Relaxed structures from a DFT study of the 180° domain wall on (11-20) in wurtzite Al0.333Ga0.667N

They can include metastable forms and reference structures, such as a clean host or a free molecule. Learned potentials proposed many of the starting structures, and made any amorphous part.

The alloy with the wall at one place (Al40Ga80N120), relaxed in r2SCAN+rVV10:
240
Lattice="10.2292 0 -0.0001 0 10.9146 0.0006 -0.0004 2.7291 23.7298" pbc="T T T"
N 2.853 3.031 0.8
N 7.974 3.025 0.788
Ga 9.966 3.029 0.836
Al 2.287 4.799 0.837
Al 7.398 4.792 0.84
N 2.889 8.477 0.83
N 8.007 8.464 0.84
N 0.298 10.323 0.833
Ga 2.284 10.278 0.838
Ga 7.442 10.275 0.847
Ga 4.84 3.039 0.855
N 0.378 4.828 0.878
N 5.49 4.831 0.884
Ga 4.867 8.485 0.852
Ga 9.98 8.493 0.852
N 5.47 10.287 0.854
N 2.944 5.712 2.348
Ga 4.823 0.283 2.41
N 8.077 0.282 2.413
Al 9.964 0.275 2.398
N 0.331 2.054 2.387
Ga 2.271 2.097 2.381
N 5.445 2.11 2.428
Ga 7.389 2.094 2.373
Al 4.83 5.72 2.388
N 8.058 5.699 2.352
Al 9.944 5.727 2.378
N 0.334 7.505 2.399
Ga 2.277 7.536 2.39
N 5.444 7.497 2.404
Ga 7.389 7.524 2.393
N 2.883 11.173 2.433
N 0.329 4.842 3.93
N 5.424 4.8 3.929
N 2.944 3.003 3.964
Al 4.837 3.005 3.971
N 8.009 3.005 3.968
Ga 9.947 2.999 3.965
Ga 2.281 4.824 3.958
Ga 7.38 4.832 3.967
N 8 8.43 4.003
N 2.88 8.497 3.974
Ga 4.833 8.463 3.978
Ga 9.948 8.473 3.97
N 0.364 10.321 3.971
Al 2.27 10.283 3.98
N 5.457 10.299 4.007
Ga 7.401 10.278 3.988
N 0.339 2.053 5.537
Ga 2.288 2.087 5.542
N 5.422 2.072 5.505
Ga 7.38 2.084 5.547
Ga 4.839 5.726 5.537
Ga 9.936 5.73 5.542
N 5.501 7.547 5.549
N 2.939 11.162 5.515
Al 4.838 11.191 5.544
Al 9.955 11.186 5.539
N 2.89 5.714 5.574
N 7.981 5.755 5.58
N 0.339 7.559 5.554
Ga 2.277 7.552 5.558
Al 7.395 7.551 5.554
N 8.061 11.174 5.586
N 2.882 3.048 7.128
Ga 4.832 3.004 7.112
Ga 9.947 2.997 7.115
N 7.999 3.051 7.111
N 0.388 4.819 7.12
Al 2.277 4.832 7.123
N 5.506 4.823 7.117
Al 7.394 4.833 7.123
Ga 4.844 8.478 7.119
N 7.983 8.482 7.087
Ga 9.938 8.479 7.133
N 0.313 10.33 7.118
Ga 2.267 10.281 7.115
N 5.506 10.311 7.076
Al 7.408 10.284 7.119
N 2.894 8.447 7.162
N 0.315 2.053 8.699
Ga 2.265 2.098 8.705
N 5.459 2.094 8.698
Ga 7.402 2.09 8.69
N 2.872 5.746 8.665
Ga 4.829 5.737 8.689
N 7.991 5.704 8.691
Ga 9.946 5.738 8.697
Al 2.291 7.548 8.703
N 0.393 7.561 8.704
N 5.437 7.579 8.731
Ga 7.381 7.553 8.686
N 8.026 11.148 8.688
N 2.913 11.19 8.695
Ga 4.854 11.177 8.69
Al 9.932 11.185 8.691
N 2.933 8.451 10.241
N 2.882 2.986 10.324
Ga 4.827 3.01 10.286
Ga 9.948 3.004 10.287
N 8.012 3.052 10.262
N 0.325 4.844 10.314
Ga 2.261 4.82 10.275
N 5.514 4.819 10.261
Al 7.404 4.829 10.268
Al 4.831 8.473 10.273
N 8.016 8.502 10.257
Ga 9.953 8.473 10.287
N 5.504 10.234 10.274
N 0.322 10.317 10.254
Ga 2.265 10.278 10.279
Al 7.402 10.28 10.258
N 0.367 2.034 11.821
Al 2.277 2.051 11.841
N 5.461 2.072 11.833
Ga 7.43 2.072 11.81
N 2.895 5.742 11.83
N 8.028 5.71 11.805
Ga 4.865 5.761 11.807
Al 9.946 5.77 11.826
Ga 2.301 7.544 11.829
Ga 7.411 7.523 11.8
N 5.432 7.575 11.79
Ga 4.849 11.192 11.821
N 8.054 11.186 11.762
Al 9.964 11.203 11.804
N 0.309 7.534 11.87
N 2.864 11.199 11.863
N 10.086 10.258 13.434
Ga 0.417 3.026 13.491
N 2.407 2.963 13.49
Ga 5.54 3.016 13.52
N 7.52 3.052 13.484
Ga 2.976 4.785 13.511
N 4.942 4.813 13.487
Al 8.114 4.807 13.469
N 10.031 4.832 13.461
Al 0.45 8.497 13.486
N 2.365 8.504 13.533
Ga 5.51 8.49 13.502
N 7.479 8.47 13.488
Al 2.983 10.266 13.499
N 4.889 10.291 13.546
Ga 8.099 10.264 13.478
Al 3.013 2.091 15.032
Ga 8.099 2.099 15.047
Ga 0.454 5.743 15.032
Ga 5.557 5.73 15.048
N 7.502 5.714 14.996
Ga 8.13 7.542 15.034
Al 2.985 7.551 15.032
N 10.067 7.578 15.001
Ga 0.462 11.19 15.015
N 2.405 11.224 15.008
Al 5.537 11.202 15.044
N 7.428 11.195 15.028
N 4.912 2.07 15.087
N 10.034 2.092 15.057
N 2.4 5.757 15.077
N 4.873 7.541 15.05
Ga 0.464 3.013 16.632
N 2.415 3.025 16.568
Al 5.53 2.995 16.621
N 7.428 3.009 16.632
Al 2.995 4.824 16.614
N 4.897 4.775 16.619
Ga 8.116 4.824 16.615
N 10.06 4.85 16.645
N 2.39 8.447 16.585
Ga 0.442 8.455 16.625
Ga 5.56 8.467 16.617
Ga 3.02 10.282 16.599
N 4.976 10.321 16.619
Ga 8.095 10.277 16.616
N 10.039 10.285 16.601
N 7.512 8.424 16.652
Ga 3.008 2.101 18.182
N 10.056 2.114 18.231
Al 0.438 5.736 18.193
N 2.335 5.706 18.15
Ga 5.559 5.724 18.181
N 7.507 5.776 18.198
Ga 2.979 7.542 18.196
N 4.919 7.548 18.193
N 10.038 7.526 18.229
Al 8.131 7.555 18.205
Ga 0.432 11.187 18.194
N 2.372 11.185 18.18
Al 5.564 11.194 18.183
N 7.46 11.166 18.227
N 4.964 12.983 18.164
Ga 8.105 13.003 18.203
N 10.088 4.807 19.729
N 7.523 8.48 19.741
N 4.948 10.303 19.723
Al 0.428 3.009 19.777
N 2.321 3 19.758
Ga 5.568 2.998 19.758
N 7.512 2.988 19.814
Ga 2.98 4.825 19.763
N 4.927 4.818 19.764
Ga 8.134 4.823 19.772
N 2.331 8.434 19.806
Al 0.43 8.457 19.761
Ga 5.571 8.466 19.762
N 10.009 10.233 19.76
Ga 3.002 10.264 19.76
Al 8.112 10.277 19.759
Ga 0.459 5.727 21.342
Ga 5.555 5.739 21.348
Ga 8.126 7.547 21.347
N 4.882 7.555 21.334
N 10.064 7.56 21.311
Ga 0.423 11.207 21.326
N 2.36 11.197 21.333
Ga 5.58 11.201 21.328
N 7.533 11.221 21.299
N 4.915 13.01 21.343
N 10.029 13.055 21.347
N 7.499 5.719 21.378
N 2.402 5.758 21.376
Al 2.988 7.546 21.35
Ga 2.981 13.024 21.353
Al 8.133 13.016 21.359
Al 0.415 3.035 22.896
Ga 5.545 3.04 22.89
N 7.528 3.034 22.871
N 2.326 3.078 22.89
Al 2.977 4.82 22.899
N 4.881 4.819 22.896
Al 8.113 4.801 22.896
N 10.017 4.785 22.883
N 2.421 8.418 22.907
N 7.51 8.443 22.929
Ga 0.437 8.477 22.891
Ga 5.531 8.474 22.898
Ga 2.973 10.244 22.882
N 4.951 10.281 22.887
Ga 8.089 10.254 22.879
N 10.065 10.277 22.896

The alloy with the wall at one place (Al40Ga80N120), relaxed in r2SCAN+rVV10:
240
Lattice="10.2292 0 -0.0007 0 10.9146 0.0005 -0.0018 2.7288 23.7299" pbc="T T T"
N 2.857 2.975 0.823
Ga 4.843 3.015 0.845
N 7.987 3.037 0.834
N 0.308 4.836 0.792
Ga 2.281 4.793 0.836
N 5.49 4.805 0.842
Al 7.403 4.797 0.823
Ga 4.84 8.502 0.844
Al 9.979 8.485 0.829
N 0.359 10.245 0.793
Al 2.275 10.268 0.826
Ga 7.419 10.257 0.836
Ga 9.972 3.023 0.85
N 2.858 8.496 0.855
N 8.071 8.474 0.852
N 5.441 10.305 0.871
N 2.911 0.303 2.332
N 8.007 5.708 2.347
Al 4.807 0.286 2.382
N 8.03 0.286 2.391
Ga 9.965 0.277 2.361
N 0.407 2.093 2.403
Al 2.295 2.092 2.374
N 5.416 2.067 2.427
Ga 7.365 2.097 2.388
Ga 4.811 5.724 2.386
Ga 9.949 5.744 2.378
N 2.862 5.758 2.408
N 5.46 7.542 2.384
Ga 7.394 7.538 2.384
N 0.374 7.573 2.352
Al 2.264 7.551 2.367
N 2.907 3.028 3.912
Al 2.274 4.818 3.949
N 2.877 8.431 3.924
Ga 2.291 10.282 3.938
N 5.409 10.322 3.946
Al 4.811 2.992 3.96
N 8.021 3.002 3.972
Ga 9.962 3.013 3.976
N 5.437 4.768 3.958
Ga 7.384 4.829 3.964
N 0.375 4.853 3.99
N 7.995 8.438 3.995
Ga 4.827 8.466 3.966
Ga 9.944 8.452 3.962
N 0.349 10.281 3.959
Ga 7.367 10.274 3.963
Ga 2.282 2.096 5.52
N 5.418 2.075 5.495
N 2.882 5.707 5.496
Ga 4.828 5.729 5.527
Al 9.947 5.729 5.531
N 8.048 5.774 5.534
Ga 2.251 7.541 5.533
N 5.512 7.546 5.531
N 2.949 11.183 5.527
Al 4.844 11.191 5.524
Ga 9.933 11.187 5.538
N 0.333 2.105 5.586
Ga 7.375 2.089 5.55
N 0.301 7.526 5.575
Al 7.412 7.554 5.551
N 7.989 11.166 5.565
N 2.899 3.004 7.115
Ga 4.837 2.997 7.104
N 8.041 2.983 7.142
Al 9.938 3.007 7.117
N 0.297 4.798 7.067
Ga 2.251 4.825 7.106
N 5.46 4.824 7.11
Ga 7.406 4.822 7.112
N 2.888 8.426 7.143
Ga 4.834 8.469 7.098
N 8.029 8.484 7.088
Al 9.934 8.452 7.108
N 0.323 10.233 7.108
Ga 2.268 10.269 7.098
N 5.491 10.3 7.059
Al 7.389 10.271 7.106
N 0.366 7.561 8.645
N 7.976 11.214 8.64
N 0.302 2.136 8.692
Ga 2.248 2.104 8.703
N 5.524 2.098 8.684
Al 7.412 2.103 8.694
Ga 4.809 5.733 8.693
N 8.012 5.722 8.724
Ga 9.948 5.728 8.681
N 2.857 5.752 8.715
Al 2.261 7.54 8.694
Ga 7.392 7.549 8.689
N 5.457 7.551 8.685
N 2.905 11.201 8.676
Ga 4.846 11.202 8.666
Ga 9.923 11.205 8.673
Ga 4.861 3.034 10.231
N 8.034 3.045 10.202
Al 9.948 3.036 10.24
N 2.885 3.064 10.245
N 0.366 4.777 10.228
Al 2.27 4.814 10.237
N 5.506 4.822 10.235
Al 7.41 4.805 10.243
N 2.843 8.411 10.245
Ga 4.831 8.476 10.243
Ga 9.971 8.473 10.231
Ga 2.296 10.24 10.226
N 0.318 10.285 10.233
N 5.437 10.272 10.235
Ga 7.413 10.255 10.22
N 7.994 8.446 10.276
Ga 2.953 2.086 11.924
N 4.923 2.094 11.924
Ga 8.093 2.093 11.906
N 10.081 2.144 11.905
Ga 0.419 5.752 11.913
N 2.408 5.754 11.865
Ga 5.545 5.773 11.923
N 7.535 5.76 11.867
Al 2.976 7.522 11.908
Al 8.109 7.526 11.914
N 10.018 7.553 11.949
Ga 0.403 11.227 11.921
N 2.377 11.192 11.908
Ga 5.522 11.208 11.927
N 7.499 11.205 11.908
N 4.885 7.563 11.956
Ga 2.996 4.817 13.444
N 2.328 8.435 13.422
N 7.441 8.432 13.421
Al 0.441 3.004 13.467
N 2.333 2.991 13.512
Ga 5.543 3.012 13.486
N 7.476 3.007 13.478
N 4.939 4.844 13.497
Ga 8.115 4.832 13.455
N 10.056 4.777 13.462
Al 5.555 8.448 13.458
Al 0.442 8.456 13.451
N 4.94 10.225 13.48
N 10.052 10.234 13.468
Ga 2.995 10.26 13.464
Ga 8.109 10.256 13.463
N 10.067 2.136 15.039
Ga 0.439 5.729 15.039
N 2.376 5.732 15.035
Al 5.548 5.734 15.042
N 7.442 5.733 15.042
N 4.967 7.53 15.005
Ga 3.008 7.555 15.028
Ga 8.102 7.559 15.041
N 10.052 7.569 14.998
Ga 0.438 11.197 15.043
N 2.387 11.222 15.045
Ga 5.551 11.197 15.048
Al 2.979 2.099 15.051
N 4.881 2.112 15.083
Ga 8.119 2.089 15.062
N 7.502 11.162 15.076
Al 0.43 3 16.617
N 2.326 2.983 16.587
Al 5.546 3.005 16.609
Ga 3.002 4.812 16.614
N 4.96 4.8 16.573
Ga 8.1 4.816 16.618
N 10.05 4.782 16.612
N 2.38 8.441 16.638
Ga 0.429 8.461 16.613
Ga 5.566 8.451 16.61
Ga 2.993 10.28 16.627
N 4.931 10.274 16.627
Al 8.106 10.281 16.629
N 9.999 10.289 16.62
N 7.443 2.98 16.66
N 7.52 8.485 16.66
Ga 2.983 2.099 18.189
N 4.931 2.124 18.153
Al 8.113 2.096 18.19
N 10.019 2.145 18.185
Ga 0.439 5.727 18.192
Ga 5.552 5.731 18.178
N 2.39 5.776 18.191
N 7.5 5.779 18.194
N 9.996 7.547 18.194
Al 2.992 7.56 18.189
N 4.882 7.552 18.187
Al 8.108 7.561 18.202
Ga 0.429 11.211 18.196
N 2.379 11.171 18.233
Ga 5.56 11.203 18.2
N 7.516 11.216 18.161
N 2.398 8.481 19.725
Al 0.408 2.998 19.766
N 2.304 3.005 19.762
Ga 5.574 2.992 19.76
N 7.528 2.96 19.767
Ga 2.983 4.821 19.774
N 4.933 4.813 19.764
Ga 8.119 4.821 19.765
N 10.063 4.791 19.777
N 7.511 8.425 19.775
Ga 0.442 8.46 19.77
Ga 5.556 8.47 19.759
Al 3.001 10.275 19.766
N 4.908 10.307 19.803
Ga 8.098 10.282 19.766
N 10.034 10.289 19.776
Ga 5.559 5.736 21.349
N 7.501 5.776 21.343
Ga 2.989 7.55 21.337
N 4.921 7.553 21.342
N 2.374 11.177 21.297
Al 5.552 11.194 21.345
N 7.449 11.233 21.345
Ga 2.983 13.012 21.34
N 4.923 12.962 21.329
Al 8.121 13.002 21.34
N 10.021 13.045 21.344
Ga 0.435 5.734 21.368
N 2.376 5.719 21.387
Al 8.119 7.555 21.351
N 10.012 7.567 21.378
Ga 0.438 11.206 21.358
Al 0.437 3.009 22.889
N 2.356 3.026 22.916
Ga 5.519 3.016 22.88
N 7.493 2.985 22.853
Al 2.969 4.788 22.905
N 4.876 4.802 22.881
Ga 8.091 4.791 22.89
N 10.064 4.761 22.917
N 7.527 8.431 22.898
Al 0.417 8.492 22.89
N 2.325 8.479 22.877
Ga 5.541 8.496 22.89
Ga 2.958 10.27 22.888
N 4.945 10.304 22.873
Ga 8.1 10.255 22.887
N 10.085 10.262 22.932

The alloy with the wall at one place (Al40Ga80N120), relaxed in r2SCAN+rVV10:
240
Lattice="10.2292 0 0 0 10.9146 0 -0.0034 2.7298 23.7298" pbc="T T T"
N 2.857 2.974 0.821
Ga 4.843 3.014 0.842
N 7.987 3.036 0.833
Ga 9.972 3.022 0.85
N 0.308 4.835 0.791
Ga 2.281 4.792 0.834
N 5.491 4.804 0.84
Al 7.403 4.796 0.821
Ga 4.84 8.501 0.842
N 8.071 8.473 0.849
Al 9.98 8.485 0.828
N 0.36 10.244 0.791
Al 2.276 10.268 0.825
Ga 7.419 10.257 0.835
N 2.858 8.495 0.854
N 5.442 10.305 0.869
N 2.912 0.302 2.33
N 8.007 5.707 2.345
Al 4.808 0.285 2.379
N 8.03 0.285 2.39
Ga 9.965 0.276 2.36
N 0.407 2.093 2.402
Al 2.295 2.091 2.372
N 5.416 2.066 2.423
Ga 7.365 2.097 2.386
Ga 4.812 5.724 2.383
Ga 9.949 5.744 2.377
N 2.862 5.758 2.406
N 5.46 7.541 2.383
Ga 7.394 7.538 2.382
N 0.375 7.572 2.35
Al 2.264 7.551 2.365
N 2.907 3.028 3.911
Al 2.274 4.818 3.947
N 2.877 8.431 3.923
Ga 2.291 10.283 3.937
N 5.409 10.321 3.943
Al 4.811 2.991 3.957
N 8.021 3.001 3.971
Ga 9.962 3.012 3.977
N 5.438 4.768 3.957
Ga 7.385 4.829 3.963
N 0.375 4.853 3.989
N 7.995 8.438 3.993
Ga 4.827 8.465 3.965
Ga 9.944 8.451 3.961
N 0.349 10.281 3.958
Ga 7.367 10.274 3.963
Ga 2.28 2.094 5.516
N 5.417 2.075 5.49
Ga 7.375 2.088 5.548
N 2.882 5.707 5.494
Ga 4.826 5.731 5.522
Al 9.946 5.731 5.528
N 8.047 5.773 5.532
Ga 2.25 7.54 5.53
N 5.512 7.546 5.531
Al 7.411 7.552 5.546
N 2.95 11.182 5.526
Al 4.844 11.191 5.518
Ga 9.932 11.188 5.534
N 0.332 2.107 5.588
N 0.3 7.527 5.573
N 7.989 11.164 5.566
N 2.902 3.012 7.109
Ga 4.833 3 7.1
N 8.044 2.986 7.141
Al 9.934 3.008 7.126
N 0.3 4.793 7.063
Ga 2.248 4.827 7.109
N 5.463 4.82 7.105
Ga 7.404 4.817 7.114
N 2.893 8.43 7.141
Ga 4.832 8.469 7.104
N 8.035 8.487 7.082
Al 9.933 8.456 7.11
N 0.33 10.23 7.104
Ga 2.269 10.266 7.101
N 5.497 10.292 7.051
Al 7.391 10.269 7.114
N 5.511 2.09 8.645
Ga 9.971 5.746 8.649
N 0.353 7.556 8.62
Ga 4.876 11.214 8.633
N 7.966 11.212 8.629
Ga 9.956 11.229 8.639
N 0.293 2.14 8.68
Ga 2.279 2.086 8.67
Al 7.415 2.078 8.662
N 7.996 5.721 8.7
N 2.837 5.755 8.693
Ga 4.829 5.758 8.656
Al 2.265 7.523 8.666
N 5.452 7.549 8.668
Ga 7.423 7.532 8.655
N 2.895 11.204 8.656
Al 0.426 3.037 10.342
Ga 5.548 3.037 10.336
N 7.532 3.036 10.291
N 2.332 3.073 10.345
Al 2.968 4.817 10.329
N 4.873 4.815 10.348
Al 8.12 4.8 10.332
N 10.026 4.782 10.338
N 2.396 8.412 10.325
Ga 0.406 8.473 10.341
Ga 2.969 10.235 10.332
N 4.941 10.276 10.324
Ga 8.073 10.258 10.326
N 10.047 10.282 10.322
N 7.506 8.443 10.369
Ga 5.526 8.473 10.365
N 7.511 5.749 11.839
Ga 2.98 2.109 11.885
N 4.918 2.098 11.892
Ga 8.136 2.11 11.873
N 10.083 2.138 11.896
Ga 0.444 5.734 11.881
Ga 5.558 5.746 11.887
N 2.391 5.757 11.85
Al 2.986 7.543 11.878
Al 8.108 7.538 11.886
N 4.876 7.566 11.936
N 9.999 7.559 11.923
Ga 0.438 11.202 11.886
N 2.372 11.192 11.884
Ga 5.554 11.192 11.892
N 7.491 11.207 11.894
N 2.33 8.433 13.419
N 7.443 8.425 13.422
Al 0.445 3.001 13.474
N 2.343 2.984 13.505
Ga 5.545 3.007 13.486
N 7.484 2.997 13.47
Ga 2.996 4.818 13.45
N 4.945 4.846 13.494
Ga 8.112 4.829 13.455
N 10.06 4.78 13.46
Al 5.55 8.445 13.464
Al 0.435 8.452 13.453
N 4.947 10.23 13.471
N 10.06 10.237 13.462
Ga 2.997 10.264 13.466
Ga 8.11 10.256 13.467
Al 2.982 2.099 15.046
N 10.069 2.134 15.041
Ga 0.437 5.725 15.036
N 2.375 5.732 15.035
Al 5.548 5.731 15.038
N 7.442 5.731 15.038
N 4.965 7.528 15.005
Ga 3.004 7.555 15.025
Ga 8.101 7.557 15.039
N 10.051 7.565 14.997
Ga 0.438 11.194 15.038
N 2.389 11.222 15.043
Ga 5.553 11.194 15.043
N 4.885 2.109 15.079
Ga 8.12 2.089 15.057
N 7.504 11.16 15.075
Al 0.432 2.998 16.617
N 2.328 2.982 16.584
Al 5.548 3.004 16.607
Ga 3.004 4.811 16.613
N 4.961 4.798 16.572
Ga 8.101 4.813 16.617
N 10.051 4.78 16.612
N 2.38 8.439 16.637
Ga 5.566 8.45 16.609
Ga 0.43 8.46 16.611
Ga 2.994 10.278 16.625
N 4.932 10.273 16.624
Al 8.107 10.279 16.628
N 10.001 10.287 16.618
N 7.445 2.978 16.657
N 7.521 8.483 16.66
Ga 2.984 2.097 18.186
N 4.932 2.123 18.15
Al 8.114 2.095 18.188
N 10.02 2.143 18.185
Ga 0.44 5.725 18.191
Ga 5.553 5.729 18.176
N 2.391 5.775 18.189
N 7.5 5.777 18.191
N 9.996 7.545 18.193
Al 2.992 7.559 18.187
N 4.882 7.55 18.185
Al 8.108 7.559 18.2
Ga 0.43 11.209 18.194
N 2.38 11.17 18.231
Ga 5.561 11.202 18.197
N 7.517 11.214 18.16
N 2.399 8.48 19.723
Al 0.409 2.997 19.764
N 2.305 3.004 19.759
Ga 5.575 2.99 19.757
N 7.528 2.959 19.765
Ga 2.984 4.82 19.772
N 4.933 4.812 19.762
Ga 8.12 4.82 19.763
N 10.064 4.789 19.776
N 7.512 8.423 19.774
Ga 0.442 8.458 19.769
Ga 5.557 8.469 19.757
Al 3.002 10.274 19.764
N 4.908 10.306 19.801
Ga 8.099 10.281 19.764
N 10.035 10.287 19.775
Ga 5.56 5.734 21.346
N 7.501 5.775 21.341
Ga 2.989 7.549 21.335
N 4.921 7.552 21.34
Al 8.12 7.554 21.349
N 2.374 11.176 21.295
Al 5.552 11.193 21.343
N 7.45 11.232 21.343
Ga 2.984 13.011 21.338
N 4.923 12.961 21.327
Al 8.121 13.001 21.338
N 10.021 13.043 21.343
Ga 0.436 5.733 21.367
N 2.376 5.718 21.385
N 10.013 7.566 21.377
Ga 0.438 11.205 21.356
Al 0.438 3.008 22.887
N 2.357 3.025 22.914
Ga 5.519 3.014 22.877
N 7.493 2.984 22.851
Al 2.969 4.787 22.903
N 4.876 4.801 22.878
Ga 8.092 4.79 22.888
N 10.064 4.76 22.917
N 7.527 8.43 22.896
Al 0.418 8.491 22.888
N 2.326 8.478 22.876
Ga 5.541 8.495 22.888
Ga 2.959 10.269 22.886
N 4.945 10.303 22.871
Ga 8.1 10.254 22.885
N 10.085 10.261 22.931

The alloy with the wall at one place (Al40Ga80N120), relaxed in r2SCAN+rVV10:
240
Lattice="10.2292 0 0 0 10.9146 0 -0.0034 2.7298 23.7298" pbc="T T T"
N 2.864 2.975 0.827
Ga 4.85 3.015 0.849
N 7.994 3.037 0.839
N 0.315 4.836 0.797
Ga 2.288 4.792 0.841
N 5.498 4.804 0.846
Al 7.41 4.797 0.828
Ga 4.848 8.501 0.848
Al 9.987 8.485 0.835
N 0.367 10.245 0.798
Al 2.282 10.268 0.831
Ga 7.426 10.257 0.841
Ga 9.979 3.023 0.856
N 2.865 8.496 0.86
N 8.079 8.474 0.857
N 5.449 10.305 0.875
N 2.919 0.302 2.336
Al 4.815 0.285 2.386
N 8.037 0.286 2.396
Ga 9.972 0.276 2.367
N 0.415 2.093 2.408
Al 2.302 2.092 2.378
N 5.423 2.066 2.43
Ga 7.372 2.097 2.392
Ga 4.819 5.724 2.39
N 8.014 5.707 2.352
Ga 9.956 5.744 2.383
N 2.87 5.758 2.413
N 5.467 7.541 2.388
Ga 7.401 7.538 2.389
N 0.382 7.573 2.357
Al 2.272 7.551 2.371
N 2.915 3.028 3.916
N 2.885 8.431 3.929
Ga 2.298 10.282 3.943
Al 4.819 2.992 3.964
N 8.029 3.001 3.977
Ga 9.97 3.012 3.981
Al 2.281 4.818 3.953
N 5.445 4.768 3.963
Ga 7.392 4.828 3.969
N 0.383 4.853 3.995
N 8.002 8.438 4
Ga 4.835 8.466 3.97
Ga 9.952 8.452 3.967
N 0.356 10.281 3.964
N 5.417 10.322 3.95
Ga 7.374 10.273 3.969
Ga 2.289 2.096 5.523
N 5.426 2.074 5.497
N 2.89 5.707 5.5
Ga 4.836 5.729 5.53
Al 9.955 5.73 5.535
N 8.056 5.773 5.539
Ga 2.258 7.541 5.536
N 5.52 7.545 5.534
N 2.957 11.183 5.532
Al 4.852 11.191 5.527
Ga 9.94 11.187 5.543
N 0.341 2.105 5.59
Ga 7.383 2.088 5.554
N 0.308 7.526 5.579
Al 7.42 7.553 5.556
N 7.996 11.164 5.572
N 2.907 3.006 7.117
Ga 4.847 2.994 7.109
N 8.05 2.982 7.146
Al 9.946 3.006 7.124
N 0.306 4.797 7.07
Ga 2.261 4.828 7.112
N 5.469 4.823 7.112
Ga 7.416 4.822 7.118
N 2.897 8.428 7.146
Ga 4.843 8.467 7.103
N 8.038 8.483 7.095
Al 9.944 8.451 7.116
N 0.331 10.233 7.113
Ga 2.276 10.27 7.105
N 5.499 10.299 7.061
Al 7.398 10.271 7.116
N 0.305 2.14 8.698
Ga 2.256 2.104 8.697
N 5.526 2.103 8.69
Al 7.42 2.103 8.693
N 2.863 5.749 8.72
Ga 4.824 5.73 8.693
N 8.017 5.716 8.73
Ga 9.961 5.726 8.681
Al 2.27 7.544 8.693
N 0.37 7.567 8.653
N 5.46 7.556 8.69
Ga 7.401 7.551 8.691
N 2.908 11.196 8.686
Ga 4.855 11.199 8.664
N 7.978 11.207 8.653
Ga 9.931 11.201 8.675
N 8.049 3.037 10.227
Ga 4.841 3.016 10.261
Al 9.946 3.017 10.273
N 2.9 3.062 10.266
N 0.386 4.78 10.256
Al 2.273 4.835 10.27
N 5.523 4.824 10.266
Al 7.411 4.819 10.273
N 2.865 8.411 10.268
N 8.012 8.44 10.308
Ga 4.813 8.454 10.278
Ga 9.95 8.455 10.269
N 0.343 10.285 10.254
Ga 2.277 10.261 10.265
N 5.456 10.27 10.251
Ga 7.393 10.271 10.263
N 0.302 2.144 11.828
Ga 2.293 2.09 11.818
N 5.453 2.093 11.825
Ga 7.428 2.088 11.802
Ga 9.978 5.75 11.803
N 2.871 5.755 11.787
Ga 4.862 5.761 11.812
N 7.99 5.759 11.789
Al 2.277 7.518 11.815
Al 7.39 7.52 11.82
N 0.369 7.552 11.841
N 5.478 7.563 11.846
N 2.89 11.199 11.823
Ga 4.864 11.206 11.819
N 8.015 11.197 11.823
Ga 9.985 11.228 11.82
Al 0.431 3.022 13.497
N 2.345 2.992 13.538
Ga 5.515 3.03 13.518
N 7.485 3.006 13.506
Ga 2.96 4.799 13.484
N 4.935 4.843 13.516
Ga 8.083 4.81 13.49
N 10.058 4.776 13.479
N 2.361 8.442 13.461
N 7.471 8.44 13.467
Al 0.452 8.474 13.482
Al 5.566 8.47 13.492
Ga 2.977 10.245 13.509
N 4.958 10.223 13.494
Ga 8.098 10.238 13.504
N 10.082 10.231 13.486
N 10.068 2.133 15.046
Ga 0.438 5.73 15.033
N 2.37 5.74 15.048
Al 5.552 5.736 15.036
N 4.972 7.528 15.006
Ga 3.022 7.552 15.036
Ga 8.117 7.554 15.049
N 10.058 7.566 15
Ga 0.444 11.2 15.041
Ga 5.559 11.198 15.041
Al 2.985 2.097 15.054
N 4.88 2.106 15.09
Ga 8.125 2.088 15.063
N 7.44 5.739 15.052
N 2.388 11.227 15.058
N 7.505 11.167 15.087
Al 0.435 3.001 16.623
N 2.33 2.983 16.593
Al 5.552 3.006 16.615
Ga 3.007 4.811 16.622
N 4.964 4.801 16.575
Ga 8.105 4.813 16.626
N 10.054 4.782 16.615
N 2.388 8.44 16.646
Ga 0.438 8.462 16.618
Ga 5.575 8.452 16.615
Ga 3.002 10.278 16.637
N 4.939 10.275 16.627
Al 8.113 10.28 16.638
N 10.006 10.289 16.623
N 7.448 2.979 16.666
N 7.528 8.484 16.669
Ga 2.988 2.099 18.194
N 4.936 2.124 18.157
Al 8.119 2.096 18.195
N 10.025 2.144 18.191
Ga 0.445 5.726 18.194
Ga 5.557 5.73 18.18
N 2.396 5.776 18.196
N 7.505 5.778 18.199
N 10.002 7.546 18.198
Al 2.998 7.56 18.195
N 4.888 7.552 18.19
Al 8.114 7.56 18.208
Ga 0.435 11.21 18.199
N 2.385 11.171 18.239
Ga 5.567 11.202 18.202
N 7.523 11.216 18.168
N 2.405 8.481 19.731
Al 0.415 2.998 19.771
N 2.31 3.005 19.767
Ga 5.58 2.991 19.764
N 7.534 2.96 19.772
Ga 2.99 4.821 19.779
N 4.939 4.813 19.768
Ga 8.125 4.821 19.77
N 10.07 4.791 19.781
N 7.518 8.424 19.782
Ga 0.448 8.459 19.775
Ga 5.563 8.469 19.762
Al 3.008 10.275 19.771
N 4.915 10.307 19.806
Ga 8.105 10.282 19.771
N 10.041 10.288 19.781
N 7.508 5.776 21.348
Ga 2.996 7.55 21.342
N 4.928 7.553 21.346
N 2.38 11.177 21.302
Al 5.559 11.194 21.349
N 7.456 11.232 21.35
Ga 2.99 13.012 21.345
N 4.929 12.962 21.333
Al 8.127 13.001 21.345
N 10.028 13.044 21.349
Ga 0.442 5.733 21.372
N 2.382 5.719 21.392
Ga 5.566 5.735 21.352
Al 8.126 7.555 21.356
N 10.019 7.567 21.383
Ga 0.444 11.206 21.363
Al 0.444 3.008 22.894
N 2.363 3.026 22.921
Ga 5.526 3.015 22.884
N 7.5 2.985 22.858
Al 2.975 4.788 22.909
N 4.883 4.802 22.885
Ga 8.098 4.79 22.895
N 10.07 4.761 22.922
N 7.534 8.431 22.903
Al 0.425 8.492 22.894
N 2.332 8.479 22.882
Ga 5.548 8.496 22.894
Ga 2.966 10.27 22.893
N 4.952 10.304 22.877
Ga 8.107 10.254 22.892
N 10.092 10.262 22.937
